Relaxed structures from a DFT study of As on Ga's site at the Ga core of the 90° Shockley partial in GaAs (F-43m)

They can include metastable forms and reference structures, such as a clean host or a free molecule. Learned potentials proposed many of the starting structures, and made any amorphous part.

The defect in the dipole's cell (As289Ga287), relaxed in r2SCAN:
576
Lattice="19.6274 -19.6999 0.0151 21.968 19.6999 -0.0305 0 0 16.0337" pbc="T T T"
Ga 18 -12.709 0.008
Ga 24.91 -12.691 0.008
As 10.979 -10.245 0.01
As 17.968 -10.249 0.007
As 24.88 -10.247 0.004
Ga 20.289 -9.436 0.007
As 20.323 -6.977 0.01
As 27.195 -6.995 0.004
Ga 22.641 -6.159 0.007
Ga 29.497 -6.206 0.021
Ga 15.701 -6.137 0.003
As 29.548 -3.753 0.009
As 15.829 -3.68 0
As 22.762 -3.698 0.005
Ga 18.19 -2.867 0.007
Ga 25.081 -2.867 -0.004
As 3.506 -0.401 0.001
As 18.532 -0.423 0.01
Ga 20.855 0.42 -0.009
As 35.442 2.827 -0.003
As 7.661 2.891 0.022
As 21.147 2.87 0.003
As 14.39 3.008 0.028
Ga 23.477 3.708 -0.004
Ga 16.668 3.759 0.021
As 30.602 6.107 0.022
As 16.723 6.194 0.016
As 23.586 6.164 -0.003
Ga 12.153 6.997 -0.004
Ga 19.015 6.998 0.004
Ga 25.915 6.979 -0.003
Ga 32.938 6.964 -0.009
As 12.138 9.423 -0.003
As 19.03 9.445 0.003
As 25.95 9.441 -0.009
Ga 14.435 10.215 0.031
Ga 21.327 10.272 -0.009
Ga 28.274 10.266 0
As 21.285 12.727 -0.017
As 28.248 12.733 -0.02
Ga 16.685 13.475 -0.011
Ga 23.589 13.552 -0.024
Ga 7.933 0.424 0.103
Ga 30.588 3.62 0.076
As 14.402 12.652 0.067
Ga 31.852 -3.012 0.198
Ga 13.892 0.628 0.3
As 32.399 -0.631 0.684
Ga 11.672 0.624 1.392
As 34.699 -0.598 1.758
Ga 12.181 -6.055 1.947
As 12.253 -3.574 1.868
As 28.777 -0.475 1.948
Ga 24.325 0.423 1.937
Ga 39.278 0.432 1.948
As 10.988 2.947 1.937
As 21.973 19.278 1.94
As 16.98 -16.815 2.002
Ga 19.285 -15.986 2.006
As 19.17 -13.533 2.007
As 26.05 -13.502 2.002
Ga 14.47 -12.74 2.01
Ga 21.476 -12.716 2.009
As 14.465 -10.257 2.005
As 21.439 -10.262 2.009
As 28.306 -10.247 2.002
Ga 30.617 -9.501 2.011
Ga 9.816 -9.385 2.018
Ga 16.801 -9.431 2.014
Ga 23.741 -9.441 2.012
As 30.603 -7.076 2.011
As 16.839 -6.962 2.021
As 23.767 -6.988 2.011
As 9.828 -6.893 2.001
Ga 19.177 -6.153 2.017
Ga 26.07 -6.177 2.006
As 5.024 -3.668 2.007
As 19.304 -3.693 2.024
As 26.161 -3.721 2.002
Ga 35.1 -3.012 2.001
Ga 21.642 -2.864 2.008
Ga 28.464 -2.932 2.011
Ga 7.346 -2.796 2.042
Ga 14.694 -2.807 1.989
As 21.97 -0.414 1.992
Ga 4.646 0.427 2.031
Ga 17.509 0.412 2.045
As 4.244 2.875 1.991
As 17.733 2.87 2.023
As 24.639 2.871 1.989
Ga 34.156 3.575 2.003
Ga 20.033 3.7 2.014
Ga 27.012 3.669 1.995
Ga 6.497 3.76 1.987
Ga 13.232 3.833 1.996
As 27.09 6.139 1.996
As 34.1 6.078 1.987
As 13.282 6.249 2.019
As 20.135 6.156 2.008
Ga 29.437 6.946 2.032
Ga 8.703 7.027 1.971
Ga 15.586 6.993 2.02
Ga 22.442 6.99 2.003
As 15.586 9.427 2.03
As 22.475 9.448 1.998
As 29.463 9.434 2.004
Ga 17.875 10.248 2.008
Ga 24.789 10.274 1.994
As 17.832 12.694 2.003
As 24.761 12.735 1.985
Ga 20.117 13.529 1.988
Ga 27.079 13.57 1.988
As 20.004 15.982 1.971
Ga 22.285 16.82 1.962
Ga 32.887 -6.291 2.112
As 15.22 -0.397 2.082
As 31.709 2.768 2.126
As 32.85 -3.863 2.221
As 7.022 -0.345 2.199
Ga 31.03 0.389 2.43
As 11.775 -0.364 3.69
Ga 11.192 -2.754 3.921
As 38.079 -0.429 3.893
Ga 27.641 0.402 3.908
Ga 35.703 0.418 3.861
As 20.435 -16.824 4.008
Ga 22.728 -15.998 4.015
As 15.676 -13.537 4.009
As 22.617 -13.547 4.014
Ga 17.999 -12.716 4.01
Ga 24.907 -12.724 4.021
As 10.981 -10.26 4.016
As 17.971 -10.257 4.013
As 24.865 -10.279 4.017
Ga 27.158 -9.475 4.011
Ga 13.304 -9.387 4.003
Ga 20.291 -9.442 4.015
As 20.326 -6.985 4.016
As 27.155 -7.043 4.013
As 13.324 -6.899 3.987
Ga 29.464 -6.331 4.014
Ga 22.641 -6.165 4.017
Ga 15.68 -6.108 4.025
Ga 8.673 -6.006 4.013
As 29.457 -3.917 3.999
As 36.229 -3.763 4.02
As 22.758 -3.707 4.011
As 15.779 -3.642 4.041
As 8.7 -3.499 4.006
Ga 3.776 -2.879 3.997
Ga 25.071 -2.88 4.004
Ga 18.162 -2.849 4.027
As 3.426 -0.425 3.966
As 25.341 -0.426 3.98
Ga 1.111 0.42 3.966
Ga 20.873 0.418 4.032
As 28.149 2.826 4.022
As 14.297 2.87 3.979
As 21.162 2.869 4.013
As 35.415 2.861 3.992
As 7.583 2.999 4.004
Ga 16.59 3.686 4.016
Ga 23.492 3.702 4
Ga 37.75 3.704 3.971
Ga 9.863 3.812 3.955
As 16.687 6.14 4.021
As 9.851 6.241 3.961
As 23.599 6.164 4.001
Ga 32.94 6.947 4
Ga 12.141 7.023 4.018
Ga 18.986 6.963 4.011
Ga 25.929 6.988 3.998
As 12.13 9.448 4.018
As 19.012 9.415 4.007
As 25.97 9.458 3.994
Ga 14.44 10.2 4.041
Ga 21.309 10.251 4.002
Ga 28.301 10.301 4
As 21.268 12.706 3.993
As 28.305 12.785 3.986
Ga 16.684 13.488 4.014
Ga 23.569 13.531 3.985
As 23.449 15.985 3.97
Ga 18.846 16.82 3.968
As 18.524 -0.407 4.091
Ga 14.074 0.395 4.077
Ga 30.572 3.609 4.122
As 30.597 6.097 4.064
As 14.418 12.628 4.075
Ga 31.669 -3.041 4.227
Ga 8.087 0.609 4.263
As 31.157 -0.638 4.748
Ga 10.305 0.597 5.36
As 28.853 -0.622 5.763
As 34.782 -0.473 5.914
Ga 39.228 0.419 5.902
As 10.947 2.921 5.928
As 21.935 19.276 5.918
As 16.952 -16.823 6.008
Ga 19.265 -15.996 6.011
As 19.159 -13.54 6.018
As 26.046 -13.514 6.036
Ga 14.507 -12.697 6.015
Ga 21.469 -12.726 6.021
As 21.431 -10.271 6.023
As 28.307 -10.261 6.013
As 14.482 -10.229 6.006
Ga 23.737 -9.463 6.028
Ga 30.608 -9.482 6.037
Ga 9.817 -9.394 6.019
Ga 16.815 -9.421 6.016
As 30.601 -7.053 6.041
As 16.852 -6.962 6.016
As 23.756 -7.009 6.025
As 9.826 -6.905 6.014
Ga 19.186 -6.153 6.02
Ga 26.057 -6.207 6.02
Ga 12.171 -6.051 6.009
As 26.125 -3.76 6.016
As 4.989 -3.708 5.991
As 19.314 -3.698 6.019
As 12.225 -3.565 6.014
Ga 28.423 -3.025 5.984
Ga 21.65 -2.869 6.017
Ga 35.075 -2.937 6.009
Ga 7.296 -2.821 5.978
As 6.727 -0.416 5.996
As 21.981 -0.421 6.029
Ga 4.449 0.403 6.006
Ga 24.299 0.435 6.004
As 4.231 2.869 6.003
As 17.701 2.863 6.026
As 24.623 2.88 6.012
Ga 6.495 3.747 6.03
Ga 13.236 3.714 5.989
Ga 20.018 3.686 6.013
Ga 26.979 3.698 6
Ga 34.234 3.695 6.03
As 20.125 6.145 6.013
As 13.26 6.162 6.003
As 27.079 6.159 6.009
As 34.153 6.158 6.005
Ga 8.707 7.003 5.979
Ga 15.557 6.959 6.025
Ga 22.436 6.974 6.005
Ga 29.422 6.972 6.04
As 15.573 9.4 6.041
As 22.467 9.431 6.003
As 29.457 9.449 6.013
Ga 17.866 10.221 6.012
Ga 24.782 10.254 5.998
As 17.831 12.666 6.006
As 24.744 12.711 5.988
Ga 20.108 13.526 5.995
Ga 27.06 13.54 5.983
As 19.991 15.981 5.977
Ga 22.271 16.819 5.97
Ga 32.896 -6.287 6.09
Ga 14.637 -2.781 6.067
Ga 17.326 0.419 6.09
As 31.908 2.825 6.141
As 32.863 -3.854 6.161
As 14.934 -0.332 6.229
Ga 32.551 0.44 6.438
As 10.158 -0.389 7.666
Ga 10.803 -2.768 7.913
As 25.499 -0.424 7.943
Ga 27.891 0.416 7.892
Ga 35.922 0.39 7.878
Ga 9.862 3.766 7.936
As 20.423 -16.827 8.014
Ga 22.719 -16.003 8.017
As 15.677 -13.529 8.023
As 22.622 -13.548 8.024
Ga 17.999 -12.709 8.025
Ga 24.919 -12.727 8.048
As 24.885 -10.273 8.036
As 10.979 -10.247 8.031
As 17.967 -10.249 8.026
Ga 13.311 -9.407 8.015
Ga 20.287 -9.436 8.026
Ga 27.18 -9.449 8.018
As 20.322 -6.977 8.029
As 27.198 -7 8.024
As 13.349 -6.931 7.997
Ga 22.641 -6.16 8.027
Ga 29.5 -6.206 8.038
Ga 8.588 -6.119 8.013
Ga 15.699 -6.135 8.023
As 36.22 -3.793 7.998
As 8.494 -3.668 7.996
As 15.825 -3.679 8.025
As 22.762 -3.699 8.025
As 29.556 -3.749 8.027
Ga 3.783 -2.884 8
Ga 18.186 -2.868 8.028
Ga 25.08 -2.866 8.014
As 3.346 -0.447 7.99
As 18.524 -0.424 8.04
As 38.218 -0.434 7.951
Ga 7.827 0.335 8.008
Ga 1.041 0.41 7.98
Ga 20.848 0.419 8.014
As 7.636 2.83 7.985
As 35.441 2.828 8.014
As 21.144 2.867 8.021
As 28.186 2.856 7.981
As 14.358 2.992 8.026
Ga 16.642 3.746 8.029
Ga 23.475 3.705 8.013
Ga 37.752 3.713 7.997
As 30.602 6.107 8.04
As 9.839 6.198 7.974
As 16.71 6.181 8.03
As 23.583 6.16 8.014
Ga 12.138 6.977 8.002
Ga 19.003 6.987 8.019
Ga 25.913 6.974 8.014
Ga 32.938 6.963 8.01
As 12.131 9.407 8.01
As 19.019 9.433 8.019
As 25.945 9.434 8.008
Ga 14.427 10.205 8.045
Ga 21.315 10.258 8.007
Ga 28.27 10.26 8.016
As 21.268 12.711 8
As 28.239 12.722 7.997
Ga 16.683 13.466 8.004
Ga 23.569 13.532 7.992
As 23.449 15.984 7.974
Ga 18.84 16.801 7.986
Ga 30.588 3.62 8.093
As 14.399 12.643 8.082
Ga 31.865 -3.016 8.219
Ga 13.863 0.612 8.313
As 32.42 -0.627 8.717
Ga 11.606 0.614 9.349
As 34.711 -0.612 9.756
As 12.226 -3.54 9.882
Ga 4.533 0.374 9.944
As 10.981 2.947 9.923
As 16.976 -16.816 10.02
Ga 19.281 -15.987 10.021
As 26.065 -13.601 10.04
As 19.168 -13.534 10.025
Ga 14.469 -12.74 10.028
Ga 21.473 -12.717 10.023
As 14.464 -10.257 10.024
As 21.439 -10.263 10.026
As 28.302 -10.278 10.017
Ga 30.611 -9.517 10.024
Ga 9.815 -9.381 10.037
Ga 16.799 -9.431 10.032
Ga 23.744 -9.447 10.031
As 30.6 -7.089 10.027
As 16.837 -6.962 10.04
As 23.769 -6.993 10.028
As 9.824 -6.888 10.018
Ga 19.175 -6.153 10.034
Ga 26.071 -6.179 10.023
Ga 12.17 -6.029 9.965
As 4.988 -3.694 10.014
As 19.303 -3.693 10.042
As 26.163 -3.722 10.017
Ga 35.099 -3.03 10.018
Ga 21.64 -2.862 10.025
Ga 28.466 -2.933 10.027
Ga 7.277 -2.765 9.982
Ga 14.674 -2.803 10.007
As 28.781 -0.475 9.959
As 21.968 -0.413 10.011
Ga 24.323 0.425 9.954
Ga 39.262 0.429 9.976
As 4.222 2.836 10
As 17.718 2.868 10.033
As 24.638 2.872 10.007
Ga 6.513 3.622 9.993
Ga 34.153 3.575 10.019
Ga 20.022 3.696 10.027
Ga 27.011 3.67 10.013
Ga 13.227 3.829 10.003
As 27.09 6.14 10.013
As 34.1 6.077 10.005
As 13.276 6.244 10.028
As 20.128 6.15 10.023
Ga 29.437 6.948 10.05
Ga 8.699 6.987 9.976
Ga 15.581 6.988 10.034
Ga 22.435 6.982 10.019
As 15.582 9.422 10.045
As 22.467 9.438 10.014
As 29.462 9.436 10.021
Ga 17.871 10.243 10.025
Ga 24.78 10.262 10.01
As 17.827 12.689 10.021
As 24.745 12.719 9.999
Ga 20.111 13.524 10.006
Ga 27.059 13.555 10.002
As 19.996 15.977 9.991
Ga 22.275 16.816 9.98
As 21.947 19.273 9.977
Ga 32.885 -6.304 10.129
As 6.842 -0.364 10.063
As 15.182 -0.392 10.11
Ga 17.481 0.413 10.068
As 31.707 2.77 10.145
As 32.848 -3.873 10.244
Ga 31.03 0.392 10.45
As 11.678 -0.308 11.726
Ga 11.159 -2.719 11.938
As 38.069 -0.429 11.922
Ga 27.644 0.402 11.92
Ga 35.686 0.413 11.895
As 20.437 -16.826 12.023
Ga 22.727 -15.994 12.011
As 15.674 -13.541 12.027
As 22.618 -13.546 12.026
Ga 17.997 -12.718 12.027
Ga 24.916 -12.747 12.025
As 10.98 -10.255 12.034
As 17.97 -10.259 12.03
As 24.87 -10.297 12.029
Ga 27.16 -9.486 12.022
Ga 13.302 -9.38 12.019
Ga 20.289 -9.443 12.03
As 27.156 -7.052 12.027
As 20.326 -6.986 12.031
As 13.32 -6.89 11.999
Ga 29.464 -6.337 12.03
Ga 22.64 -6.161 12.029
Ga 15.678 -6.105 12.042
Ga 8.663 -5.984 12.018
As 29.455 -3.922 12.014
As 36.228 -3.765 12.043
As 22.758 -3.705 12.025
As 8.675 -3.469 11.965
Ga 3.777 -2.879 12.011
Ga 25.071 -2.879 12.017
Ga 18.157 -2.848 12.043
As 3.432 -0.426 11.979
As 25.344 -0.425 11.993
Ga 1.117 0.417 11.991
Ga 20.867 0.419 12.047
As 28.15 2.827 12.039
As 14.292 2.88 11.996
As 21.157 2.87 12.027
As 35.413 2.858 12.008
Ga 16.591 3.687 12.031
Ga 23.489 3.703 12.015
Ga 37.75 3.7 11.988
Ga 9.935 3.805 11.971
As 16.687 6.143 12.037
As 9.854 6.231 11.978
As 23.598 6.164 12.017
Ga 32.939 6.95 12.018
Ga 12.149 7.02 12.032
Ga 18.987 6.964 12.027
Ga 25.928 6.989 12.015
As 12.129 9.444 12.034
As 19.013 9.416 12.025
As 25.97 9.459 12.01
Ga 21.309 10.252 12.018
Ga 28.3 10.305 12.017
As 21.268 12.707 12.011
As 28.303 12.79 11.998
Ga 16.684 13.486 12.032
Ga 23.569 13.532 12.001
As 23.449 15.986 11.988
Ga 18.844 16.82 11.988
As 15.773 -3.638 12.055
As 18.515 -0.405 12.105
Ga 14.014 0.408 12.093
As 7.659 2.945 12.098
Ga 30.571 3.613 12.14
As 30.596 6.101 12.081
Ga 14.44 10.197 12.057
As 14.418 12.624 12.093
Ga 31.665 -3.044 12.247
As 8.293 0.593 12.399
As 31.147 -0.64 12.762
Ga 10.471 0.712 13.617
As 28.849 -0.627 13.778
As 34.766 -0.474 13.944
Ga 39.242 0.42 13.936
As 16.958 -16.823 14.025
Ga 19.271 -15.996 14.026
As 19.159 -13.541 14.034
As 26.058 -13.519 14.047
Ga 14.506 -12.698 14.031
Ga 21.468 -12.727 14.034
As 21.43 -10.272 14.036
As 28.31 -10.261 14.028
As 14.483 -10.23 14.019
Ga 23.734 -9.457 14.03
Ga 9.815 -9.383 14.035
Ga 16.815 -9.422 14.032
As 16.852 -6.962 14.029
As 23.754 -7.005 14.034
As 9.822 -6.888 14.024
Ga 19.186 -6.153 14.034
Ga 26.056 -6.208 14.031
Ga 12.17 -6.045 14.022
As 26.122 -3.762 14.029
As 5.019 -3.671 14.007
As 19.315 -3.698 14.032
As 12.22 -3.555 14.017
Ga 28.42 -3.03 14
Ga 21.651 -2.868 14.031
Ga 35.07 -2.936 14.03
Ga 7.346 -2.812 13.969
As 21.985 -0.42 14.04
Ga 24.303 0.436 14.017
Ga 4.502 0.453 13.972
As 4.236 2.898 14.011
As 17.703 2.868 14.042
As 24.623 2.881 14.027
As 11.021 3.034 13.994
Ga 20.021 3.69 14.029
Ga 26.979 3.698 14.016
Ga 34.232 3.692 14.048
Ga 13.316 3.77 14.027
As 13.286 6.204 14.027
As 20.129 6.15 14.03
As 27.079 6.16 14.026
As 34.153 6.156 14.021
Ga 8.717 7.003 13.999
Ga 15.582 6.985 14.044
Ga 22.441 6.981 14.021
As 22.475 9.441 14.02
As 29.457 9.453 14.029
Ga 17.878 10.234 14.029
Ga 24.79 10.267 14.014
As 17.839 12.678 14.025
As 24.76 12.73 14.003
Ga 20.117 13.536 14.013
Ga 27.078 13.564 13.998
As 20.003 15.992 13.997
Ga 22.285 16.828 13.99
As 21.97 19.286 13.961
Ga 30.611 -9.482 14.054
As 30.6 -7.054 14.058
Ga 32.895 -6.288 14.107
Ga 14.635 -2.773 14.08
As 6.835 -0.35 14.103
Ga 17.319 0.424 14.102
Ga 6.506 3.741 14.095
Ga 29.422 6.975 14.058
As 15.585 9.42 14.06
As 32.859 -3.857 14.179
As 14.919 -0.322 14.234
As 31.904 2.826 14.156
Ga 32.527 0.438 14.459
As 10.219 -0.401 15.787
Ga 10.836 -2.802 15.95
Ga 27.894 0.415 15.911
Ga 35.913 0.386 15.911
As 20.434 -16.826 16.031
Ga 22.722 -15.995 16.041
As 15.678 -13.529 16.038
As 22.625 -13.54 16.038
Ga 13.313 -9.411 16.027
Ga 27.18 -9.441 16.031
As 13.352 -6.937 16.005
Ga 8.596 -6.109 16.033
As 36.22 -3.785 16.017
As 8.508 -3.647 16.023
Ga 3.821 -2.859 16.024
As 25.501 -0.424 15.958
As 38.214 -0.433 15.97
Ga 1.137 0.417 16.01
As 28.186 2.855 15.997
Ga 37.753 3.712 16.013
Ga 9.895 3.815 16.001
As 9.85 6.236 16.008
As 23.481 16.008 15.993
Ga 18.843 16.804 16.003
